Relaxed structures: P3221 SiO2(10-10) on Fm-3m Ar(110)

3 cells of SiO2(10-10) on 4 of Ar(110), with [0001] along [001]; the film is strained by +0.1% and −3.8% in the plane and +1.3% along its normal. The learned potential PET-MAD placed the film on the substrate, for up to three pairs of terminations. DFT then relaxed up to 6 Å on each side of the interface, with the rest of the substrate held and the rest of the film rigid, and the same atoms of each slab alone.

The interface (40 Ar, 90 O and 45 Si atoms), relaxed in r2SCAN+rVV10:
175
Lattice="0 5.1765 0 -14.6413 0 0 0 0 56" pbc="T T F"
Ar -12.827 2.585 6.909
Ar -9.166 2.585 6.909
Ar -5.506 2.585 6.909
Ar -1.846 2.585 6.909
Ar -10.99 5.165 8.833
Ar -7.33 5.165 8.833
Ar -3.669 5.165 8.833
Ar -0.009 5.165 8.833
Ar -12.822 2.585 10.744
Ar -9.161 2.585 10.744
Ar -5.501 2.585 10.744
Ar -1.841 2.585 10.744
Ar -10.981 0 12.741
Ar -7.321 0 12.741
Ar -3.66 0 12.741
Ar 0 0 12.741
Ar -12.811 2.588 14.572
Ar -9.151 2.588 14.572
Ar -5.49 2.588 14.572
Ar -1.83 2.588 14.572
Ar -10.981 0 16.402
Ar -7.321 0 16.402
Ar -3.66 0 16.402
Ar 0 0 16.402
Ar -12.811 2.588 18.232
Ar -9.151 2.588 18.232
Ar -5.49 2.588 18.232
Ar -1.83 2.588 18.232
Ar -14.558 5.148 20.118
Ar -7.229 5.143 20.114
Ar -3.569 5.173 20.102
Ar -10.852 5.131 20.279
Ar -5.453 2.545 21.963
Ar -12.696 2.487 22.143
Ar -1.652 2.586 22.207
Ar -9.046 2.455 22.542
Ar -3.715 5.164 23.665
Ar -11.152 4.95 24.288
Ar -0.415 4.746 25.563
Ar -7.083 0.842 25.741
O -3.943 5.072 26.781
O -12.154 1.385 27.062
Si -3.863 3.709 27.43
O -9.826 4.943 27.411
O -9.787 2.32 27.711
Si -13.026 2.57 27.721
O -5.092 2.696 27.693
Si -10.745 1.031 27.85
O -14.588 2.225 27.814
O -2.488 3.081 27.955
O -12.416 3.862 28.234
O -7.612 3.564 28.251
Si -9.235 3.703 28.296
Si -1.175 2.7 28.797
Si -6.234 2.961 28.827
O -11.232 0.901 29.394
O -1.591 1.367 29.633
O -6.516 1.548 29.622
O -0.65 4.011 29.625
O -5.487 4.192 29.648
O -9.627 4.022 29.851
Si -10.419 0.097 30.527
Si -0.862 0.206 30.503
Si -5.815 0.363 30.519
O -14.216 1.034 31.082
O -4.499 1.128 31.087
O -9.359 1.172 31.101
O -11.367 4.762 31.72
O -1.679 4.838 31.789
O -6.581 4.869 31.796
O -12.314 2.397 32.242
O -7.417 2.401 32.249
O -2.55 2.405 32.237
Si -13.791 1.798 32.457
Si -8.906 1.829 32.486
Si -4.03 1.813 32.472
Si -11.356 3.57 32.809
Si -6.476 3.57 32.809
Si -1.595 3.57 32.809
O -9.863 3.02 33.032
O -4.983 3.02 33.032
O -0.102 3.02 33.032
O -13.795 0.664 33.59
O -8.915 0.664 33.59
O -4.034 0.664 33.59
O -11.909 4.121 34.216
O -7.028 4.121 34.216
O -2.148 4.121 34.216
Si -12.863 0.115 34.782
Si -7.983 0.115 34.782
Si -3.103 0.115 34.782
O -11.914 1.291 35.348
O -7.034 1.291 35.348
O -2.153 1.291 35.348
O -13.794 4.74 35.972
O -8.913 4.74 35.972
O -4.033 4.74 35.972
O -9.864 2.387 36.535
O -4.984 2.387 36.535
O -0.103 2.387 36.535
Si -11.358 1.836 36.756
Si -6.478 1.836 36.756
Si -1.597 1.836 36.756
Si -13.796 3.57 37.084
Si -8.916 3.57 37.084
Si -4.036 3.57 37.084
O -12.303 3.02 37.307
O -7.423 3.02 37.307
O -2.542 3.02 37.307
O -11.355 0.664 37.866
O -6.475 0.664 37.866
O -1.594 0.664 37.866
O -14.349 4.121 38.491
O -9.468 4.121 38.491
O -4.588 4.121 38.491
Si -10.423 0.115 39.057
Si -5.543 0.115 39.057
Si -0.662 0.115 39.057
O -14.354 1.291 39.623
O -9.474 1.291 39.623
O -4.593 1.291 39.623
O -11.353 4.74 40.247
O -6.473 4.74 40.247
O -1.593 4.74 40.247
O -12.305 2.387 40.809
O -7.424 2.387 40.809
O -2.544 2.387 40.809
Si -13.798 1.836 41.031
Si -8.918 1.836 41.031
Si -4.037 1.836 41.031
Si -11.356 3.57 41.359
Si -6.476 3.57 41.359
Si -1.595 3.57 41.359
O -9.863 3.02 41.582
O -4.983 3.02 41.582
O -0.102 3.02 41.582
O -13.795 0.664 42.141
O -8.915 0.664 42.141
O -4.034 0.664 42.141
O -11.899 4.126 42.77
O -7.019 4.126 42.77
O -2.138 4.126 42.77
Si -12.867 0.111 43.328
Si -7.986 0.111 43.328
Si -3.106 0.111 43.328
O -11.941 1.309 43.903
O -7.061 1.309 43.903
O -2.18 1.309 43.903
O -13.797 4.712 44.511
O -8.917 4.712 44.511
O -4.037 4.712 44.511
O -9.895 2.377 45.184
O -5.014 2.377 45.184
O -0.134 2.377 45.184
Si -11.396 1.815 45.328
Si -6.516 1.815 45.328
Si -1.635 1.815 45.328
Si -13.811 3.582 45.658
Si -8.931 3.582 45.658
Si -4.051 3.582 45.658
O -12.338 2.987 45.916
O -7.458 2.987 45.916
O -2.577 2.987 45.916
O -11.399 0.572 46.369
O -6.518 0.572 46.369
O -1.638 0.572 46.369
O -14.323 4.204 47.062
O -9.442 4.204 47.062
O -4.562 4.204 47.062
Si -10.48 0.117 47.622
Si -5.6 0.117 47.622
Si -0.72 0.117 47.622
O -10.548 0.699 49.006
O -5.668 0.699 49.006
O -0.787 0.699 49.006

The strained slab of P3221 SiO2(10-10) alone (90 O and 45 Si atoms), relaxed in r2SCAN+rVV10:
135
Lattice="0 5.1765 0 -14.6413 0 0 0 0 35.84" pbc="T T F"
O -3.958 4.897 6.68
O -12.159 1.38 7.244
Si -3.867 3.625 7.492
O -9.833 4.941 7.589
O -9.793 2.317 7.902
Si -13.031 2.559 7.919
O -5.093 2.653 7.893
Si -10.75 1.028 8.033
O -14.595 2.223 8.004
O -2.494 3.083 8.114
O -7.614 3.563 8.421
O -12.423 3.852 8.433
Si -9.237 3.703 8.476
Si -1.192 2.7 8.975
Si -6.238 2.966 9.011
O -11.243 0.894 9.575
O -1.617 1.368 9.81
O -6.536 1.563 9.819
O -0.676 4.013 9.806
O -5.503 4.211 9.815
O -9.625 4.026 10.032
Si -10.428 0.094 10.708
Si -0.885 0.209 10.683
Si -5.832 0.368 10.701
O -14.238 1.039 11.262
O -4.513 1.129 11.27
O -9.376 1.176 11.284
O -11.381 4.759 11.897
O -1.698 4.841 11.972
O -6.596 4.867 11.974
O -12.332 2.398 12.426
O -7.434 2.401 12.435
O -2.566 2.406 12.42
Si -13.81 1.799 12.638
Si -8.924 1.83 12.668
Si -4.047 1.815 12.655
Si -11.374 3.572 12.991
Si -6.493 3.572 12.991
Si -1.613 3.572 12.991
O -9.881 3.022 13.213
O -5 3.022 13.213
O -0.12 3.022 13.213
O -13.813 0.666 13.772
O -8.932 0.666 13.772
O -4.052 0.666 13.772
O -11.926 4.122 14.398
O -7.045 4.122 14.398
O -2.165 4.122 14.398
Si -12.881 0.117 14.963
Si -8 0.117 14.963
Si -3.12 0.117 14.963
O -11.932 1.292 15.53
O -7.051 1.292 15.53
O -2.171 1.292 15.53
O -13.811 4.741 16.154
O -8.931 4.741 16.154
O -4.05 4.741 16.154
O -9.882 2.388 16.716
O -5.001 2.388 16.716
O -0.121 2.388 16.716
Si -11.376 1.837 16.938
Si -6.495 1.837 16.938
Si -1.615 1.837 16.938
Si -13.814 3.572 17.266
Si -8.934 3.572 17.266
Si -4.053 3.572 17.266
O -12.321 3.022 17.488
O -7.44 3.022 17.488
O -2.56 3.022 17.488
O -11.373 0.666 18.047
O -6.492 0.666 18.047
O -1.612 0.666 18.047
O -14.366 4.122 18.673
O -9.486 4.122 18.673
O -4.605 4.122 18.673
Si -10.441 0.117 19.238
Si -5.56 0.117 19.238
Si -0.68 0.117 19.238
O -14.372 1.292 19.805
O -9.491 1.292 19.805
O -4.611 1.292 19.805
O -11.371 4.741 20.429
O -6.49 4.741 20.429
O -1.61 4.741 20.429
O -12.322 2.388 20.991
O -7.442 2.388 20.991
O -2.561 2.388 20.991
Si -13.816 1.837 21.213
Si -8.935 1.837 21.213
Si -4.055 1.837 21.213
Si -11.374 3.572 21.541
Si -6.493 3.572 21.541
Si -1.613 3.572 21.541
O -9.881 3.022 21.764
O -5 3.022 21.764
O -0.12 3.022 21.764
O -13.813 0.666 22.323
O -8.932 0.666 22.323
O -4.052 0.666 22.323
O -11.916 4.128 22.952
O -7.036 4.128 22.952
O -2.156 4.128 22.952
Si -12.884 0.113 23.51
Si -8.004 0.113 23.51
Si -3.123 0.113 23.51
O -11.959 1.31 24.085
O -7.078 1.31 24.085
O -2.198 1.31 24.085
O -13.815 4.714 24.693
O -8.934 4.714 24.693
O -4.054 4.714 24.693
O -9.912 2.378 25.366
O -5.032 2.378 25.366
O -0.152 2.378 25.366
Si -11.414 1.816 25.51
Si -6.534 1.816 25.51
Si -1.653 1.816 25.51
Si -13.829 3.583 25.84
Si -8.948 3.583 25.84
Si -4.068 3.583 25.84
O -12.356 2.988 26.098
O -7.475 2.988 26.098
O -2.595 2.988 26.098
O -11.416 0.573 26.551
O -6.536 0.573 26.551
O -1.655 0.573 26.551
O -14.34 4.205 27.244
O -9.46 4.205 27.244
O -4.579 4.205 27.244
Si -10.498 0.118 27.804
Si -5.618 0.118 27.804
Si -0.737 0.118 27.804
O -10.566 0.7 29.188
O -5.685 0.7 29.188
O -0.805 0.7 29.188

The interface (40 Ar, 90 O and 45 Si atoms), relaxed in r2SCAN+rVV10:
175
Lattice="0 5.1765 0 -14.6413 0 0 0 0 53.76" pbc="T T F"
Ar -12.827 2.585 6.551
Ar -9.166 2.585 6.551
Ar -5.506 2.585 6.551
Ar -1.846 2.585 6.551
Ar -10.99 5.165 8.476
Ar -7.33 5.165 8.476
Ar -3.669 5.165 8.476
Ar -0.009 5.165 8.476
Ar -12.822 2.585 10.387
Ar -9.161 2.585 10.387
Ar -5.501 2.585 10.387
Ar -1.841 2.585 10.387
Ar -10.981 0 12.384
Ar -7.321 0 12.384
Ar -3.66 0 12.384
Ar 0 0 12.384
Ar -12.811 2.588 14.214
Ar -9.151 2.588 14.214
Ar -5.49 2.588 14.214
Ar -1.83 2.588 14.214
Ar -10.981 0 16.044
Ar -7.321 0 16.044
Ar -3.66 0 16.044
Ar 0 0 16.044
Ar -12.811 2.588 17.874
Ar -9.151 2.588 17.874
Ar -5.49 2.588 17.874
Ar -1.83 2.588 17.874
Ar -8.412 5.171 20.212
Ar -4.678 5.15 20.367
Ar -12.133 5.136 20.456
Ar -1.094 5.129 20.505
Ar -6.616 2.556 22.16
Ar -10.351 2.524 22.26
Ar -3.027 2.542 22.696
Ar -14 2.489 22.767
Ar -8.506 5.14 23.809
Ar -11.84 4.992 24.637
Ar -5.574 4.551 25.302
Ar -0.959 4.752 25.455
O -8.857 2.386 25.873
O -13.608 2.185 26.113
O -3.561 2.118 26.202
Si -9.224 3.299 27.017
Si -4.18 3.194 27.066
Si -14.087 3.266 27.055
O -13.277 4.569 27.52
O -8.417 4.592 27.509
O -3.484 4.558 27.526
O -10.373 3.027 28.126
O -5.438 2.958 28.073
O -0.609 3.04 28.171
O -11.286 0.61 28.688
O -6.415 0.592 28.686
O -1.519 0.618 28.712
Si -3.002 0.046 28.909
Si -12.782 0.057 28.895
Si -7.913 0.06 28.9
Si -10.371 1.817 29.212
Si -5.476 1.789 29.203
Si -0.592 1.816 29.237
O -8.847 1.3 29.346
O -3.974 1.239 29.407
O -13.719 1.279 29.382
O -12.789 4.116 30.067
O -7.937 4.127 30.074
O -3.014 4.087 30.062
O -10.899 2.356 30.632
O -6.036 2.372 30.596
O -1.118 2.343 30.666
Si -11.835 3.536 31.225
Si -6.963 3.54 31.218
Si -2.062 3.525 31.231
O -10.866 4.695 31.793
O -5.992 4.695 31.792
O -1.106 4.696 31.794
O -12.751 2.967 32.419
O -7.87 2.967 32.419
O -2.99 2.967 32.419
O -13.702 0.614 32.981
O -8.822 0.614 32.981
O -3.941 0.614 32.981
Si -10.315 0.063 33.203
Si -5.435 0.063 33.203
Si -0.554 0.063 33.203
Si -12.754 1.798 33.531
Si -7.873 1.798 33.531
Si -2.993 1.798 33.531
O -11.26 1.247 33.754
O -6.38 1.247 33.754
O -1.5 1.247 33.754
O -10.312 4.068 34.312
O -5.432 4.068 34.312
O -0.551 4.068 34.312
O -13.306 2.348 34.938
O -8.425 2.348 34.938
O -3.545 2.348 34.938
Si -14.261 3.519 35.504
Si -9.38 3.519 35.504
Si -4.5 3.519 35.504
O -13.311 4.695 36.07
O -8.431 4.695 36.07
O -3.551 4.695 36.07
O -10.31 2.967 36.694
O -5.43 2.967 36.694
O -0.55 2.967 36.694
O -11.262 0.614 37.257
O -6.381 0.614 37.257
O -1.501 0.614 37.257
Si -12.755 0.063 37.478
Si -7.875 0.063 37.478
Si -2.994 0.063 37.478
Si -10.313 1.798 37.806
Si -5.433 1.798 37.806
Si -0.552 1.798 37.806
O -13.701 1.247 38.029
O -8.82 1.247 38.029
O -3.94 1.247 38.029
O -12.752 4.068 38.587
O -7.872 4.068 38.587
O -2.991 4.068 38.587
O -10.866 2.348 39.213
O -5.985 2.348 39.213
O -1.105 2.348 39.213
Si -11.82 3.519 39.779
Si -6.94 3.519 39.779
Si -2.06 3.519 39.779
O -10.871 4.695 40.345
O -5.991 4.695 40.345
O -1.11 4.695 40.345
O -12.751 2.967 40.969
O -7.87 2.967 40.969
O -2.99 2.967 40.969
O -13.702 0.614 41.532
O -8.822 0.614 41.532
O -3.941 0.614 41.532
Si -10.315 0.063 41.753
Si -5.435 0.063 41.753
Si -0.554 0.063 41.753
Si -12.745 1.824 42.09
Si -7.865 1.824 42.09
Si -2.984 1.824 42.09
O -11.267 1.228 42.326
O -6.386 1.228 42.326
O -1.506 1.228 42.326
O -10.403 3.981 42.791
O -5.523 3.981 42.791
O -0.643 3.981 42.791
O -13.181 2.561 43.459
O -8.301 2.561 43.459
O -3.42 2.561 43.459
Si -14.457 3.366 44.042
Si -9.576 3.366 44.042
Si -4.696 3.366 44.042
O -14.133 4.787 44.876
O -9.253 4.787 44.876
O -4.372 4.787 44.876
O -10.311 2.276 44.967
O -5.431 2.276 44.967
O -0.55 2.276 44.967
Si -10.228 0.86 45.73
Si -5.348 0.86 45.73
Si -0.467 0.86 45.73
O -11.712 0.332 45.851
O -6.832 0.332 45.851
O -1.952 0.332 45.851
Si -13.025 4.722 46.406
Si -8.145 4.722 46.406
Si -3.264 4.722 46.406
O -12.904 3.259 46.807
O -8.023 3.259 46.807
O -3.143 3.259 46.807
O -14.101 0.673 46.971
O -9.22 0.673 46.971
O -4.34 0.673 46.971

The strained slab of P3221 SiO2(10-10) alone (90 O and 45 Si atoms), relaxed in r2SCAN+rVV10:
135
Lattice="0 5.1765 0 -14.6413 0 0 0 0 34.56" pbc="T T F"
O -5.156 3.466 6.543
O -14.157 2.525 6.719
O -10.595 4.335 6.779
Si -14.187 3.315 7.997
Si -4.735 3.655 7.972
Si -9.894 3.966 8.054
O -13.238 4.49 8.542
O -3.521 4.545 8.549
O -8.484 4.535 8.606
O -10.395 2.874 9.136
O -0.546 2.983 9.245
O -5.411 2.939 9.252
O -11.191 0.45 9.728
O -6.367 0.518 9.675
O -1.489 0.547 9.713
Si -12.727 5.123 9.927
Si -2.964 5.123 9.951
Si -7.866 5.153 9.955
Si -10.302 1.718 10.245
Si -5.427 1.698 10.275
Si -0.538 1.727 10.262
O -13.655 1.192 10.37
O -3.935 1.13 10.47
O -8.788 1.212 10.452
O -12.756 4.025 11.111
O -7.845 4.03 11.112
O -2.937 3.969 11.078
O -10.884 2.241 11.653
O -6.005 2.205 11.691
O -1.065 2.215 11.709
Si -11.799 3.427 12.261
Si -6.908 3.417 12.267
Si -2.011 3.403 12.268
O -10.822 4.578 12.832
O -5.928 4.567 12.832
O -1.06 4.578 12.833
O -12.712 2.86 13.458
O -7.831 2.86 13.458
O -2.951 2.86 13.458
O -13.663 0.507 14.02
O -8.783 0.507 14.02
O -3.902 0.507 14.02
Si -10.276 5.132 14.242
Si -5.396 5.132 14.242
Si -0.515 5.132 14.242
Si -12.715 1.69 14.57
Si -7.834 1.69 14.57
Si -2.954 1.69 14.57
O -11.221 1.14 14.792
O -6.341 1.14 14.792
O -1.461 1.14 14.792
O -10.273 3.96 15.351
O -5.393 3.96 15.351
O -0.512 3.96 15.351
O -13.267 2.241 15.977
O -8.386 2.241 15.977
O -3.506 2.241 15.977
Si -14.222 3.412 16.542
Si -9.341 3.412 16.542
Si -4.461 3.412 16.542
O -13.272 4.587 17.109
O -8.392 4.587 17.109
O -3.512 4.587 17.109
O -10.271 2.86 17.733
O -5.391 2.86 17.733
O -0.511 2.86 17.733
O -11.223 0.507 18.295
O -6.342 0.507 18.295
O -1.462 0.507 18.295
Si -12.716 5.132 18.517
Si -7.836 5.132 18.517
Si -2.955 5.132 18.517
Si -10.274 1.69 18.845
Si -5.394 1.69 18.845
Si -0.513 1.69 18.845
O -13.662 1.14 19.067
O -8.781 1.14 19.067
O -3.901 1.14 19.067
O -12.713 3.96 19.626
O -7.833 3.96 19.626
O -2.953 3.96 19.626
O -10.827 2.241 20.252
O -5.946 2.241 20.252
O -1.066 2.241 20.252
Si -11.781 3.412 20.817
Si -6.901 3.412 20.817
Si -2.021 3.412 20.817
O -10.832 4.587 21.384
O -5.952 4.587 21.384
O -1.071 4.587 21.384
O -12.712 2.86 22.008
O -7.831 2.86 22.008
O -2.951 2.86 22.008
O -13.663 0.507 22.57
O -8.783 0.507 22.57
O -3.902 0.507 22.57
Si -10.276 5.132 22.792
Si -5.396 5.132 22.792
Si -0.515 5.132 22.792
Si -12.706 1.717 23.129
Si -7.826 1.717 23.129
Si -2.945 1.717 23.129
O -11.228 1.121 23.365
O -6.347 1.121 23.365
O -1.467 1.121 23.365
O -10.364 3.873 23.83
O -5.484 3.873 23.83
O -0.604 3.873 23.83
O -13.142 2.453 24.497
O -8.262 2.453 24.497
O -3.381 2.453 24.497
Si -14.418 3.258 25.081
Si -9.537 3.258 25.081
Si -4.657 3.258 25.081
O -14.094 4.68 25.914
O -9.214 4.68 25.914
O -4.333 4.68 25.914
O -10.272 2.169 26.006
O -5.392 2.169 26.006
O -0.511 2.169 26.006
Si -10.189 0.753 26.769
Si -5.309 0.753 26.769
Si -0.428 0.753 26.769
O -11.673 0.224 26.89
O -6.793 0.224 26.89
O -1.913 0.224 26.89
Si -12.986 4.615 27.445
Si -8.106 4.615 27.445
Si -3.225 4.615 27.445
O -12.865 3.152 27.845
O -7.984 3.152 27.845
O -3.104 3.152 27.845
O -14.062 0.565 28.01
O -9.181 0.565 28.01
O -4.301 0.565 28.01
